Relaxed crystal structures

Y2CoVN4 (Pmmm), relaxed in r2SCAN:
{"group": "Pmmm", "cell": {"a": 3.27, "b": 3.82, "c": 7.541}, "sites": [["Y", "2q", 0, 0, 0.2404], ["Co", "1f", 0.5, 0.5, 0], ["V", "1h", 0.5, 0.5, 0.5], ["N", "1b", 0.5, 0, 0], ["N", "1d", 0.5, 0, 0.5], ["N", "2t", 0.5, 0.5, 0.2474]]}

Y2CoVN4 (P21/c), relaxed in r2SCAN:
{"group": "P2_1/n", "cell": {"a": 6.404, "b": 10.875, "c": 5.56, "beta": 90.18}, "sites": [["Y", "4e", 0.3756, 0.3751, 0.6731], ["Y", "4e", 0.8754, 0.3637, 0.6679], ["V", "4e", 0.1239, 0.3706, 0.1962], ["Co", "4e", 0.6288, 0.3691, 0.1826], ["N", "4e", 0.1261, 0.269, 0.9359], ["N", "4e", 0.6265, 0.244, 0.9277], ["N", "4e", 0.3602, 0.4673, 0.2619], ["N", "4e", 0.8892, 0.4643, 0.2588]]}

Y2CoVN4 (C2), relaxed in r2SCAN:
{"group": "C2", "cell": {"a": 6.676, "b": 7.331, "c": 5.087, "beta": 125.21}, "sites": [["Y", "2a", 0, 0, 0], ["Y", "2b", 0, 0.2707, 0.5], ["Co", "2a", 0, 0.599, 0], ["V", "2b", 0, 0.6905, 0.5], ["N", "4c", 0.2013, 0.5372, 0.4702], ["N", "4c", 0.2154, 0.7711, 0.9345]]}

LiY2VN4 (C2), no spin, relaxed in r2SCAN:
{"group": "C2", "cell": {"a": 6.782, "b": 6.9, "c": 5.402, "beta": 127.31}, "sites": [["Y", "2a", 0, 0, 0], ["Y", "2b", 0, 0.2538, 0.5], ["Li", "2a", 0, 0.4946, 0], ["V", "2b", 0, 0.6986, 0.5], ["N", "4c", 0.1987, 0.5377, 0.4866], ["N", "4c", 0.2202, 0.7787, 0.9288]]}

Y2CoVN4 (Pc), relaxed in r2SCAN:
{"group": "Pc", "cell": {"a": 7.745, "b": 5.216, "c": 5.193, "beta": 90.31}, "sites": [["Y", "2a", 0, 0.2354, 0], ["Y", "2a", 0.465, 0.245, 0.9803], ["Co", "2a", 0.7304, 0.2741, 0.4935], ["V", "2a", 0.2526, 0.2592, 0.4781], ["N", "2a", 0.2247, 0.4408, 0.8111], ["N", "2a", 0.24, 0.0515, 0.2009], ["N", "2a", 0.497, 0.2707, 0.4964], ["N", "2a", 0.9543, 0.235, 0.4891]]}

Y2CoVN4 (P21), relaxed in r2SCAN:
{"group": "P2_1", "cell": {"a": 5.887, "b": 6.148, "c": 5.354, "beta": 107.94}, "sites": [["Y", "2a", 0.3218, 0.05, 0.9273], ["Y", "2a", 0.6771, 0.8958, 0.5573], ["V", "2a", 0.1199, 0.6197, 0.8782], ["Co", "2a", 0.8454, 0.3149, 0.6326], ["N", "2a", 0.0518, 0.3482, 0.0077], ["N", "2a", 0.9387, 0.6074, 0.5121], ["N", "2a", 0.6234, 0.2193, 0.2889], ["N", "2a", 0.3838, 0.7224, 0.206]]}

LiY2VN4 (P21), no spin, relaxed in r2SCAN:
{"group": "P2_1", "cell": {"a": 6.004, "b": 6.028, "c": 6.11, "beta": 95.23}, "sites": [["Y", "2a", 0.3694, 0.05, 1.0122], ["Y", "2a", 0.6124, 0.9428, 0.5312], ["V", "2a", 0.0741, 0.7746, 0.6539], ["Li", "2a", 0.8793, 0.1358, 0.8791], ["N", "2a", 0.092, 0.2842, 0.1244], ["N", "2a", 0.9926, 0.5517, 0.4669], ["N", "2a", 0.633, 0.2387, 0.2604], ["N", "2a", 0.4506, 0.7398, 0.2407]]}

Y2CoVN4 (P-1), relaxed in r2SCAN:
{"group": "P-1", "cell": {"a": 5.808, "b": 6.132, "c": 5.511, "alpha": 90.42, "beta": 104.99, "gamma": 90.11}, "sites": [["Y", "2i", 0.3293, 0.0917, 0.1952], ["Y", "2i", 0.3082, 0.4298, 0.689], ["V", "2i", 0.1543, 0.6607, 0.1661], ["Co", "2i", 0.1314, 0.8627, 0.6311], ["N", "2i", 0.0686, 0.3918, 0.2499], ["N", "2i", 0.0505, 0.1334, 0.7794], ["N", "2i", 0.6128, 0.2492, 0.5324], ["N", "2i", 0.6134, 0.2652, 0.0132]]}

Y2CoVN4 (P-1), no spin, relaxed in r2SCAN:
{"group": "P-1", "cell": {"a": 5.887, "b": 6.141, "c": 5.342, "alpha": 91.4, "beta": 106.85, "gamma": 88.99}, "sites": [["Y", "2i", 0.3229, 0.0852, 0.1891], ["Y", "2i", 0.3097, 0.4223, 0.6889], ["V", "2i", 0.1429, 0.6624, 0.1605], ["Co", "2i", 0.162, 0.8504, 0.6277], ["N", "2i", 0.058, 0.3908, 0.2374], ["N", "2i", 0.0448, 0.1239, 0.7601], ["N", "2i", 0.6094, 0.2572, 0.5378], ["N", "2i", 0.62, 0.2515, 0.0333]]}

Y2CoVN4 (P-1), relaxed in r2SCAN:
{"group": "P-1", "cell": {"a": 6.361, "b": 6.407, "c": 11.117, "alpha": 88.7, "beta": 88.78, "gamma": 60.57}, "sites": [["Y", "2i", 0.032, 0.2877, 0.1052], ["Y", "2i", 0.2318, 0.4811, 0.368], ["Y", "2i", 0.2684, 0.019, 0.6277], ["Y", "2i", 0.4577, 0.7036, 0.1089], ["Co", "2i", 0.0451, 0.2099, 0.8592], ["Co", "2i", 0.4659, 0.7965, 0.86], ["V", "2i", 0.2393, 0.9884, 0.36], ["V", "2i", 0.2618, 0.5102, 0.64], ["N", "2i", 0.0038, 0.2555, 0.4555], ["N", "2i", 0.1162, 0.857, 0.2695], ["N", "2i", 0.1375, 0.3859, 0.7409], ["N", "2i", 0.2489, 0.9963, 0.9703], ["N", "2i", 0.2496, 0.4963, 0.0472], ["N", "2i", 0.3608, 0.1154, 0.2597], ["N", "2i", 0.3898, 0.6371, 0.7314], ["N", "2i", 0.4942, 0.2455, 0.5431]]}

Y2CoVN4 (P21/m), relaxed in r2SCAN:
{"group": "P2_1/m", "cell": {"a": 6.024, "b": 7.126, "c": 5.286, "beta": 94.11}, "sites": [["Y", "2c", 0, 0, 0.5], ["Y", "2e", 0.4841, 0.25, 0.4382], ["Co", "2b", 0.5, 0, 0], ["V", "2e", 0.1766, 0.75, 0.1044], ["N", "4f", 0.319, 0.9566, 0.2711], ["N", "2e", 0.1914, 0.75, 0.7632], ["N", "2e", 0.9174, 0.75, 0.2368]]}

Y2CoVN4 (P21/c), relaxed in r2SCAN:
{"group": "P2_1/c", "cell": {"a": 6.402, "b": 5.563, "c": 11.329, "beta": 106.46}, "sites": [["Y", "4e", 0.0619, 0.6726, 0.3734], ["Y", "4e", 0.5568, 0.6651, 0.3645], ["V", "4e", 0.3082, 0.1949, 0.3707], ["Co", "4e", 0.8132, 0.181, 0.3698], ["N", "4e", 0.2577, 0.9346, 0.2688], ["N", "4e", 0.7516, 0.9262, 0.2442], ["N", "4e", 0.1238, 0.2617, 0.4688], ["N", "4e", 0.5916, 0.2584, 0.4631]]}

Y2CoVN4 (P21/c), relaxed in r2SCAN:
{"group": "P2_1/c", "cell": {"a": 6.539, "b": 10.461, "c": 5.444, "beta": 91.38}, "sites": [["Y", "4e", 0.3891, 0.356, 0.5953], ["Y", "4e", 0.8856, 0.3518, 0.5808], ["V", "4e", 0.1315, 0.4045, 0.0952], ["Co", "4e", 0.6787, 0.3843, 0.0585], ["N", "4e", 0.1413, 0.2436, 0.8397], ["N", "4e", 0.6327, 0.2396, 0.835], ["N", "4e", 0.3465, 0.4896, 0.2316], ["N", "4e", 0.8946, 0.4892, 0.2211]]}

Y2CoVN4 (P21/c), no spin, relaxed in r2SCAN:
{"group": "P2_1/n", "cell": {"a": 5.369, "b": 6.55, "c": 10.508, "beta": 99.51}, "sites": [["Y", "4e", 0.0599, 0.3842, 0.3687], ["Y", "4e", 0.0422, 0.8865, 0.3513], ["V", "4e", 0.5716, 0.1221, 0.3911], ["Co", "4e", 0.5223, 0.6784, 0.3783], ["N", "4e", 0.2659, 0.1369, 0.2607], ["N", "4e", 0.7612, 0.1425, 0.258], ["N", "4e", 0.7155, 0.342, 0.4924], ["N", "4e", 0.7209, 0.8894, 0.4816]]}

Y2CoVN4 (P21/c), relaxed in r2SCAN:
{"group": "P2_1/c", "cell": {"a": 5.499, "b": 11.228, "c": 6.145, "beta": 90.48}, "sites": [["Y", "4e", 0.1066, 0.1546, 0.0905], ["Y", "4e", 0.6088, 0.1635, 0.4277], ["V", "4e", 0.1293, 0.0769, 0.6575], ["Co", "4e", 0.5935, 0.0663, 0.8598], ["N", "4e", 0.2334, 0.0327, 0.3924], ["N", "4e", 0.7618, 0.0268, 0.135], ["N", "4e", 0.3607, 0.1943, 0.7473], ["N", "4e", 0.8777, 0.1921, 0.7357]]}

Y2CoVN4 (P21/c), no spin, relaxed in r2SCAN:
{"group": "P2_1/n", "cell": {"a": 6.401, "b": 11.003, "c": 5.421, "beta": 90.24}, "sites": [["Y", "4e", 0.3753, 0.3872, 0.7141], ["Y", "4e", 0.8718, 0.3706, 0.7058], ["V", "4e", 0.1219, 0.3625, 0.225], ["Co", "4e", 0.6258, 0.3583, 0.2249], ["N", "4e", 0.1256, 0.2645, 0.9609], ["N", "4e", 0.6261, 0.2475, 0.9669], ["N", "4e", 0.3659, 0.4572, 0.2567], ["N", "4e", 0.8834, 0.4573, 0.2589]]}

Y2CoVN4 (C2/m), relaxed in r2SCAN:
{"group": "C2/m", "cell": {"a": 13.089, "b": 3.298, "c": 10.707, "beta": 125.62}, "sites": [["Y", "4i", 0.1129, 0, 0.3753], ["Y", "4i", 0.2184, 0, 0.7499], ["Co", "2a", 0, 0, 0], ["Co", "2d", 0, 0.5, 0.5], ["V", "4i", 0.4081, 0, 0.1036], ["N", "4i", 0.1588, 0, 0.0059], ["N", "4i", 0.3175, 0, 0.4339], ["N", "4i", 0.4308, 0, 0.8285], ["N", "4i", 0.432, 0, 0.2873]]}

Y2CoVN4 (C2/m), relaxed in HSE06:
{"group": "C2/m", "cell": {"a": 13.085, "b": 3.285, "c": 10.756, "beta": 125.78}, "sites": [["Y", "4i", 0.113, 0, 0.3766], ["Y", "4i", 0.2201, 0, 0.7499], ["Co", "2a", 0, 0, 0], ["Co", "2d", 0, 0.5, 0.5], ["V", "4i", 0.4082, 0, 0.1053], ["N", "4i", 0.1583, 0, 0.0009], ["N", "4i", 0.3167, 0, 0.4331], ["N", "4i", 0.4312, 0, 0.824], ["N", "4i", 0.4299, 0, 0.2846]]}
